Relaxed structures: P4132 Mo3Al2C(100) on P63/mmc Ru(0001)

2 cells of Mo3Al2C(100) on 15 of Ru(0001), with [01-1] along [7-5-20]; the film is strained by +2.4% and −1.4% in the plane and −0.4% along its normal. The learned potential PET-MAD placed the film on the substrate, for up to three pairs of terminations. DFT then relaxed up to 6 Å on each side of the interface, with the rest of the substrate held and the rest of the film rigid, and the same atoms of each slab alone.

The strained slab of P4132 Mo3Al2C(100) alone (28 Al, 14 C and 42 Mo atoms), relaxed in r2SCAN+rVV10:
84
Lattice="-2.6992 9.3502 0 -9.4471 -2.3375 0 0 0 24" pbc="T T F"
Al -7.42 1.581 6.424
Al -4.046 7.425 6.424
Mo -7.416 -1.238 6.576
Mo -4.042 4.606 6.576
C -5.487 -1.178 6.914
C -2.113 4.666 6.914
Al -4.821 2.016 7.146
Al -10.894 5.522 7.146
Mo -0.678 0.571 7.277
Mo -6.751 4.077 7.277
Mo -3.651 -0.61 7.559
Mo -9.724 2.897 7.559
Mo -2.241 2.866 8.06
Mo -8.314 6.372 8.06
Al -8.925 0.385 8.159
Al -5.551 6.229 8.159
C -2.279 0.784 8.519
C -8.352 4.29 8.519
Mo -6.177 -0.151 8.668
Mo -2.803 5.692 8.668
Al -8.22 -1.99 9.034
Al -4.846 3.854 9.034
Mo -7.301 2.416 9.136
Mo -3.927 8.26 9.136
Mo -3.882 1.168 9.789
Mo -9.956 4.674 9.789
Al -10.058 1.839 9.93
Al -6.684 7.682 9.93
C -6.002 1.147 10.32
Mo -1.102 1.478 10.335
Mo -7.175 4.985 10.335
C -2.628 6.99 10.32
Al -2.967 3.647 10.692
Al -9.04 7.153 10.692
Mo -7.925 0.264 10.869
Mo -4.551 6.108 10.869
Mo -5.632 2.837 11.495
Mo -11.705 6.343 11.495
Al -2.457 -0.531 11.637
Al -8.53 2.976 11.637
Mo -5.254 0.019 12.013
Mo -1.88 5.863 12.013
C -9.242 -0.95 12.055
C -5.868 4.894 12.055
Al -3.133 1.792 12.438
Al -9.206 5.298 12.438
Mo -10.176 0.941 12.541
Mo -6.803 6.785 12.541
Mo -7.432 -1.404 13.161
Mo -4.058 4.44 13.161
Al -7.369 1.452 13.315
Al -3.995 7.296 13.315
Mo -0.852 0.69 13.73
Mo -6.925 4.196 13.73
C -1.908 4.506 13.746
C -7.981 8.013 13.746
Al -5.036 2.046 14.108
Al -11.109 5.553 14.108
Mo -3.443 -0.289 14.255
Mo -9.516 3.217 14.255
Mo -2.416 2.739 14.855
Mo -8.489 6.245 14.855
Al -8.936 0.457 14.999
Al -5.562 6.301 14.999
Mo -6.122 -0.223 15.262
Mo -2.748 5.621 15.262
C -2.337 0.55 15.768
C -8.411 4.056 15.768
Al -8.28 -1.92 15.85
Mo -7.139 2.359 15.931
Al -4.906 3.924 15.85
Mo -3.765 8.202 15.931
Mo -4.233 1.383 16.559
Mo -10.306 4.889 16.559
Mo -1.082 1.734 16.761
Mo -7.155 5.24 16.761
Al -9.766 2.15 16.907
Al -6.392 7.994 16.907
C -6.088 0.948 17.145
C -2.714 6.792 17.145
Mo -7.834 0.172 17.458
Al -2.892 3.699 17.451
Mo -4.46 6.016 17.458
Al -8.965 7.206 17.451

The interface (28 Al, 14 C, 42 Mo and 90 Ru atoms), relaxed in r2SCAN+rVV10:
174
Lattice="-2.6992 9.3502 0 -9.4471 -2.3375 0 0 0 38.4" pbc="T T F"
Ru -9.446 -0.78 7.445
Ru -6.747 -0.78 7.445
Ru -4.048 -0.78 7.445
Ru -8.097 1.557 7.445
Ru -5.397 1.557 7.445
Ru -2.698 1.557 7.445
Ru -9.446 3.895 7.445
Ru -6.747 3.895 7.445
Ru -4.048 3.895 7.445
Ru -1.349 3.895 7.445
Ru -10.796 6.232 7.445
Ru -8.097 6.232 7.445
Ru -5.397 6.232 7.445
Ru -2.698 6.232 7.445
Ru -4.048 8.57 7.445
Ru -8.097 -1.558 9.497
Ru -9.447 0.78 9.497
Ru -6.748 0.78 9.497
Ru -4.049 0.779 9.497
Ru -1.349 0.78 9.497
Ru -10.796 3.117 9.497
Ru -8.097 3.117 9.497
Ru -5.398 3.117 9.497
Ru -2.699 3.117 9.497
Ru -9.447 5.455 9.497
Ru -6.748 5.455 9.497
Ru -4.049 5.455 9.497
Ru -8.097 7.792 9.497
Ru -5.398 7.792 9.497
Ru -2.699 7.792 9.497
Ru -9.448 -0.78 11.649
Ru -6.749 -0.78 11.649
Ru -4.049 -0.78 11.649
Ru -8.098 1.557 11.649
Ru -5.399 1.557 11.649
Ru -2.7 1.557 11.649
Ru -9.448 3.895 11.649
Ru -6.749 3.895 11.649
Ru -4.049 3.895 11.649
Ru -1.35 3.895 11.649
Ru -10.797 6.232 11.649
Ru -8.098 6.232 11.649
Ru -5.399 6.232 11.649
Ru -2.7 6.232 11.649
Ru -4.049 8.57 11.649
Ru -8.103 -1.559 13.772
Ru -9.443 0.774 13.795
Ru -6.737 0.789 13.789
Ru -4.043 0.792 13.771
Ru -1.35 0.79 13.799
Ru -10.777 3.102 13.792
Ru -8.091 3.105 13.809
Ru -5.394 3.11 13.813
Ru -2.692 3.112 13.817
Ru -9.445 5.443 13.763
Ru -6.744 5.434 13.765
Ru -4.041 5.435 13.784
Ru -8.093 7.782 13.79
Ru -5.39 7.779 13.776
Ru -2.691 7.789 13.771
Ru -4.045 -0.75 15.845
Ru -9.473 -0.804 15.907
Ru -6.767 -0.785 15.867
Ru -2.689 1.533 15.938
Ru -8.093 1.559 15.94
Ru -9.452 3.904 15.912
Ru -6.743 3.891 15.932
Ru -10.771 6.247 15.87
Ru -8.098 6.198 15.872
Ru -5.433 6.204 15.866
Ru -2.694 6.23 15.866
Ru -4.044 8.599 15.859
Ru -5.373 1.588 15.986
Ru -4.044 3.862 15.955
Ru -1.355 3.89 15.976
Ru -4.057 5.577 17.93
Ru -8.046 7.775 17.876
Ru -5.363 7.75 17.885
Ru -2.681 7.778 17.879
Ru -8.145 -1.573 17.993
Ru -9.421 0.679 18.018
Ru -6.728 0.803 17.977
Ru -4.029 0.753 18.049
Ru -10.856 3.202 18.015
Ru -9.427 5.473 18.008
Ru -6.748 5.518 18.033
Ru -8.218 3.077 18.093
Ru -2.613 3.064 18.109
Ru -5.395 3.11 18.249
Ru -1.352 0.734 18.484
C -6.984 3.949 19.359
Mo -6.573 -1.01 19.956
Al -9.931 2.028 20.018
Mo -3.334 4.565 20.026
Al -6.584 8.014 20.011
Mo -3.921 7.489 20.138
Al -10.689 5.901 20.164
C -0.524 -0.001 20.282
Mo -6.996 1.897 20.27
Al -4.191 2.076 20.304
Mo -9.115 -0.587 20.583
Mo -5.858 4.992 20.731
Mo -8.527 4.126 20.98
Mo -2.273 0.462 21.419
C -7.321 0.246 21.476
C -4.004 5.938 21.483
Al -2.027 3.142 21.743
Mo -1.823 6.01 21.747
Al -8.154 6.676 21.694
Mo -5.178 0.162 21.9
Al -2.635 8.757 22.426
Mo -8.672 1.556 22.464
Al -5.912 2.887 22.452
Mo -5.403 7.256 22.454
C -9.362 3.447 22.877
C -3.421 -0.181 23.046
Mo -7.432 -1.069 23.124
Mo -4.075 4.745 23.164
Al -0.715 1.708 23.328
Al -6.885 5.152 23.333
Mo -9.78 5.339 23.545
Mo -3.665 1.831 23.631
Mo -1.395 4.58 24.139
Mo -7.465 7.956 24.189
Al -6.354 1.095 24.302
Al -2.961 6.928 24.265
Mo -2.073 -0.325 24.656
C -3.238 3.603 24.743
C -9.364 7.104 24.719
Mo -8.256 3.194 24.757
Al -8.696 0.456 25.107
Al -5.322 6.3 25.107
Mo -5.402 3.486 25.221
Mo -11.475 6.992 25.221
Mo -1.997 2.296 25.844
Mo -8.071 5.802 25.844
Al -4.43 0.82 25.977
Al -10.503 4.327 25.977
Mo -6.573 -0.954 26.43
C -1.069 0.42 26.4
C -7.142 3.926 26.4
Mo -3.199 4.889 26.43
Al -9.836 1.997 26.765
Al -6.462 7.84 26.765
Mo -6.972 1.85 26.939
Mo -3.598 7.694 26.939
Mo -9.218 -0.653 27.538
Mo -5.844 5.191 27.538
Al -4.35 2.687 27.706
Al -10.423 6.194 27.706
Mo -2.42 0.544 28.052
Mo -8.493 4.05 28.052
C -7.277 0.231 28.192
C -3.903 6.075 28.192
Al -1.946 3.203 28.471
Al -8.019 6.709 28.471
Mo -5.12 0.145 28.554
Mo -1.746 5.989 28.554
Mo -8.694 1.576 29.246
Mo -5.32 7.419 29.246
Al -6.228 2.94 29.527
Al -2.854 8.784 29.527
Mo -7.421 -1.227 29.567
Mo -4.047 4.617 29.567
C -3.373 -0.114 29.931
C -9.446 3.393 29.931
Mo -3.656 1.847 30.208
Mo -9.73 5.353 30.208
Al -0.7 1.928 30.336
Al -6.773 5.434 30.336
Mo -1.615 4.585 30.692
Mo -7.688 8.091 30.692
Al -6.528 0.851 31
Al -3.154 6.695 31

The strained slab of P4132 Mo3Al2C(100) alone (28 Al, 14 C and 42 Mo atoms), relaxed in r2SCAN+rVV10:
84
Lattice="-2.6992 9.3502 0 -9.4471 -2.3375 0 0 0 25.6" pbc="T T F"
C -7.335 3.885 7.2
Al -9.782 2.141 7.311
Al -6.474 8.022 7.315
Mo -6.514 -0.937 7.372
Mo -3.095 4.738 7.366
Mo -3.887 7.507 7.618
Mo -7.008 2.009 7.733
C -0.412 -0.027 7.825
Al -10.525 6.153 7.973
Mo -5.875 4.86 8.149
Mo -9.027 -0.601 8.179
Al -4.296 2.488 8.157
Mo -2.239 0.515 8.814
Mo -8.536 4.149 8.807
C -4.027 5.856 8.765
C -7.228 0.277 8.89
Al -1.898 3.201 9.049
Al -8.059 6.746 9.045
Mo -1.837 6.081 9.103
Mo -5.144 0.181 9.209
Mo -5.255 7.236 9.832
Mo -8.599 1.548 9.907
Al -6.094 2.912 10.026
Al -2.734 8.764 9.968
C -3.401 -0.198 10.406
C -9.603 3.347 10.428
Mo -7.406 -1.096 10.502
Mo -4.044 4.655 10.464
Al -6.868 5.253 10.746
Al -0.741 1.76 10.76
Mo -3.683 1.83 11.013
Mo -9.832 5.391 10.998
Mo -1.436 4.474 11.574
Mo -7.445 7.982 11.571
Al -6.333 1.041 11.742
Al -2.969 6.873 11.692
Mo -2.06 -0.32 12.042
Mo -8.22 3.22 12.078
C -9.343 7.116 12.139
C -3.298 3.583 12.161
Al -8.692 0.453 12.522
Al -5.318 6.297 12.522
Mo -5.399 3.483 12.636
Mo -11.472 6.989 12.636
Mo -1.994 2.293 13.259
Mo -8.067 5.799 13.259
Al -4.426 0.817 13.392
Al -10.499 4.323 13.392
Mo -6.57 -0.958 13.845
C -1.065 0.417 13.815
C -7.138 3.923 13.815
Mo -3.196 4.886 13.845
Al -9.833 1.993 14.181
Al -6.459 7.837 14.181
Mo -6.969 1.846 14.354
Mo -3.595 7.69 14.354
Mo -9.214 -0.657 14.954
Mo -5.841 5.187 14.954
Al -4.346 2.684 15.121
Al -10.419 6.19 15.121
Mo -2.416 0.541 15.467
Mo -8.489 4.047 15.467
C -7.273 0.228 15.607
C -3.899 6.072 15.607
Al -1.943 3.2 15.886
Al -8.016 6.706 15.886
Mo -5.116 0.141 15.97
Mo -1.743 5.985 15.97
Mo -8.691 1.572 16.661
Mo -5.317 7.416 16.661
Al -6.225 2.937 16.942
Al -2.851 8.781 16.942
Mo -7.418 -1.231 16.982
Mo -4.043 4.613 16.982
C -3.369 -0.117 17.347
C -9.442 3.389 17.347
Mo -3.653 1.844 17.623
Mo -9.726 5.35 17.623
Al -0.697 1.924 17.751
Al -6.77 5.431 17.751
Mo -1.611 4.581 18.107
Mo -7.685 8.088 18.107
Al -6.525 0.848 18.415
Al -3.151 6.691 18.415

The interface (28 Al, 14 C, 42 Mo and 90 Ru atoms), relaxed in r2SCAN+rVV10:
174
Lattice="-2.6992 9.3502 0 -9.4471 -2.3375 0 0 0 38.4" pbc="T T F"
Ru -9.446 -0.78 7.606
Ru -6.747 -0.78 7.606
Ru -4.048 -0.78 7.606
Ru -8.097 1.557 7.606
Ru -5.397 1.557 7.606
Ru -2.698 1.557 7.606
Ru -9.446 3.895 7.606
Ru -6.747 3.895 7.606
Ru -4.048 3.895 7.606
Ru -1.349 3.895 7.606
Ru -10.796 6.232 7.606
Ru -8.097 6.232 7.606
Ru -5.397 6.232 7.606
Ru -2.698 6.232 7.606
Ru -4.048 8.57 7.606
Ru -8.097 -1.558 9.658
Ru -9.447 0.78 9.658
Ru -6.748 0.78 9.658
Ru -4.049 0.779 9.658
Ru -1.349 0.78 9.658
Ru -10.796 3.117 9.658
Ru -8.097 3.117 9.658
Ru -5.398 3.117 9.658
Ru -2.699 3.117 9.658
Ru -9.447 5.455 9.658
Ru -6.748 5.455 9.658
Ru -4.049 5.455 9.658
Ru -8.097 7.792 9.658
Ru -5.398 7.792 9.658
Ru -2.699 7.792 9.658
Ru -9.448 -0.78 11.81
Ru -6.749 -0.78 11.81
Ru -4.049 -0.78 11.81
Ru -8.098 1.557 11.81
Ru -5.399 1.557 11.81
Ru -2.7 1.557 11.81
Ru -9.448 3.895 11.81
Ru -6.749 3.895 11.81
Ru -4.049 3.895 11.81
Ru -1.35 3.895 11.81
Ru -10.797 6.232 11.81
Ru -8.098 6.232 11.81
Ru -5.399 6.232 11.81
Ru -2.7 6.232 11.81
Ru -4.049 8.57 11.81
Ru -8.084 -1.556 13.94
Ru -9.447 0.775 13.926
Ru -6.717 0.762 13.943
Ru -8.096 3.13 13.919
Ru -5.376 3.106 13.936
Ru -9.45 5.456 13.934
Ru -8.089 7.795 13.946
Ru -4.04 0.771 13.956
Ru -1.363 0.768 13.956
Ru -10.806 3.13 13.951
Ru -2.71 3.114 13.956
Ru -6.739 5.451 13.956
Ru -4.036 5.456 13.963
Ru -5.401 7.799 13.972
Ru -2.706 7.775 13.964
Ru -9.459 -0.808 16.026
Ru -8.048 1.566 15.968
Ru -6.713 3.843 16.012
Ru -9.475 3.866 16.03
Ru -1.39 3.946 16.017
Ru -10.832 6.255 16.033
Ru -6.746 -0.793 16.076
Ru -4.059 -0.795 16.129
Ru -5.382 1.561 16.091
Ru -2.708 1.562 16.092
Ru -4.069 3.917 16.123
Ru -8.107 6.274 16.063
Ru -5.387 6.261 16.073
Ru -4.057 8.568 16.093
Ru -2.655 6.219 16.16
Ru -9.402 0.832 17.935
Ru -9.537 5.442 18.032
Ru -6.82 5.357 18.028
Ru -8.089 3.074 18.051
Ru -8.188 -1.547 18.203
Ru -6.686 0.723 18.197
Ru -4.077 0.756 18.172
Ru -1.303 0.784 18.179
Ru -2.663 3.178 18.166
Ru -4.054 5.466 18.236
Ru -5.388 7.913 18.249
Ru -5.435 3.111 18.313
Ru -8.041 7.752 18.339
Ru -2.699 7.852 18.279
Ru -10.778 3.124 18.989
Al -8.411 4.613 19.928
Mo -10.155 0.601 20.137
Al -2.803 1.471 20.147
Mo -6.252 6.298 20.084
Al -7.748 1.674 20.181
Mo -7.124 -1.104 20.42
Mo -3.774 4.189 20.451
Al -10.655 5.557 20.487
Al -3.723 7.035 20.477
Al -5.282 1.324 20.577
C -7.822 7.688 20.651
Mo -0.434 0.389 20.902
C -1.792 4.651 20.895
Mo -6.403 3.836 21.253
Mo -5.975 8.516 21.444
Mo -9.415 2.938 21.659
Mo -8.145 6.122 22.108
Al -8.555 0.149 22.299
Mo -1.878 2.775 22.306
Al -5.101 5.85 22.401
C -1.879 0.652 22.456
Mo -5.725 -0.51 22.629
C -7.923 4.072 22.708
Mo -2.463 5.42 22.799
Al -4.477 3.352 22.94
Al -10.647 6.992 22.863
Mo -6.979 2.124 23.136
Mo -3.796 8.131 23.193
Mo -3.47 0.841 23.817
Mo -9.645 4.443 23.914
Al -9.735 1.657 24.026
Al -6.37 7.454 23.961
C -5.593 0.882 24.253
C -2.328 6.828 24.267
Mo -0.715 1.255 24.364
Mo -6.847 4.762 24.383
Al -8.772 6.943 24.711
Al -2.684 3.439 24.772
Mo -7.539 0.078 24.906
Mo -4.208 5.911 24.954
Mo -5.324 2.586 25.529
Mo -11.398 6.092 25.529
Al -8.187 2.728 25.677
Al -4.813 8.572 25.677
Mo -4.928 -0.203 26.044
Mo -11.001 3.303 26.044
C -8.877 -1.167 26.055
C -5.503 4.677 26.055
Al -2.818 1.55 26.459
Al -8.891 5.056 26.459
Mo -9.858 0.693 26.562
Mo -6.484 6.537 26.562
Mo -7.135 -1.673 27.22
Mo -3.761 4.171 27.22
Al -7.064 1.182 27.357
Al -3.69 7.026 27.357
Mo -0.508 0.408 27.683
Mo -6.581 3.914 27.683
C -1.681 4.334 27.723
C -7.755 7.84 27.723
Mo -3.159 -0.66 28.237
Al -4.697 1.816 28.218
Mo -9.232 2.846 28.237
Al -10.77 5.323 28.218
Mo -1.99 2.619 28.925
Mo -8.063 6.125 28.925
Al -8.525 0.085 29.137
Al -5.151 5.929 29.137
Mo -5.771 -0.383 29.341
C -1.781 0.54 29.334
C -7.854 4.046 29.334
Mo -2.397 5.461 29.341
Mo -6.993 2.219 29.931
Mo -3.619 8.063 29.931
Al -4.383 3.52 30.163
Al -10.456 7.026 30.163
C -5.216 1.466 30.401
C -11.289 4.972 30.401
Mo -3.376 0.716 30.593
Mo -9.449 4.222 30.593
Mo -0.668 1.309 30.822
Al -9.895 1.655 30.771
Mo -6.741 4.815 30.822
Al -6.521 7.499 30.771

The strained slab of P4132 Mo3Al2C(100) alone (28 Al, 14 C and 42 Mo atoms), relaxed in r2SCAN+rVV10:
84
Lattice="-2.6992 9.3502 0 -9.4471 -2.3375 0 0 0 25.6" pbc="T T F"
Al -2.502 1.102 7.191
Al -8.572 4.602 7.189
Mo -10.015 0.462 7.571
Mo -6.642 6.305 7.571
Al -7.293 1.377 7.921
Al -3.919 7.22 7.922
Mo -7.118 -1.491 8.115
Mo -3.743 4.35 8.115
C -1.706 4.436 8.244
C -7.78 7.942 8.243
Mo -0.387 0.444 8.723
Al -4.673 1.768 8.67
Mo -6.459 3.95 8.725
Al -10.744 5.275 8.668
Mo -3.294 -0.725 9.102
Mo -9.366 2.782 9.103
Mo -1.885 2.733 9.664
Mo -7.959 6.238 9.663
Al -8.554 0.155 9.849
Al -5.18 5.998 9.848
Mo -5.838 -0.38 10.065
C -1.878 0.618 10.108
C -7.951 4.124 10.109
Mo -2.463 5.465 10.065
Al -4.527 3.589 10.589
Al -10.601 7.095 10.589
Mo -7.031 2.182 10.746
Mo -3.659 8.027 10.746
Mo -3.537 0.948 11.358
Mo -9.611 4.455 11.358
Al -9.744 1.659 11.525
Al -6.37 7.502 11.525
C -5.652 0.873 11.818
C -2.279 6.717 11.817
Mo -0.764 1.268 11.915
Mo -6.838 4.774 11.916
Al -2.654 3.433 12.294
Al -8.727 6.939 12.294
Mo -7.547 0.047 12.443
Mo -4.173 5.89 12.443
Mo -5.312 2.584 13.074
Mo -11.386 6.091 13.074
Al -8.175 2.727 13.222
Al -4.801 8.57 13.222
C -8.865 -1.168 13.6
Mo -4.916 -0.204 13.589
Mo -10.989 3.302 13.589
C -5.491 4.676 13.6
Al -2.806 1.548 14.004
Al -8.879 5.055 14.004
Mo -9.847 0.692 14.108
Mo -6.473 6.535 14.108
Mo -7.123 -1.674 14.765
Mo -3.749 4.17 14.765
Al -7.052 1.181 14.902
Al -3.678 7.025 14.902
Mo -0.496 0.407 15.229
Mo -6.569 3.913 15.229
C -1.669 4.333 15.269
C -7.743 7.839 15.269
Mo -3.147 -0.661 15.782
Al -4.685 1.815 15.763
Mo -9.22 2.845 15.782
Al -10.758 5.322 15.763
Mo -1.979 2.618 16.47
Mo -8.052 6.124 16.47
Al -8.513 0.084 16.682
Al -5.139 5.928 16.682
Mo -5.759 -0.385 16.887
C -1.769 0.539 16.88
C -7.842 4.045 16.88
Mo -2.385 5.459 16.887
Mo -6.981 2.217 17.476
Mo -3.607 8.061 17.476
Al -4.371 3.518 17.709
Al -10.444 7.025 17.709
C -5.204 1.464 17.946
C -11.277 4.971 17.946
Mo -3.364 0.715 18.138
Mo -9.437 4.221 18.138
Al -9.883 1.654 18.317
Al -6.509 7.498 18.317
Mo -0.656 1.308 18.367
Mo -6.729 4.814 18.367
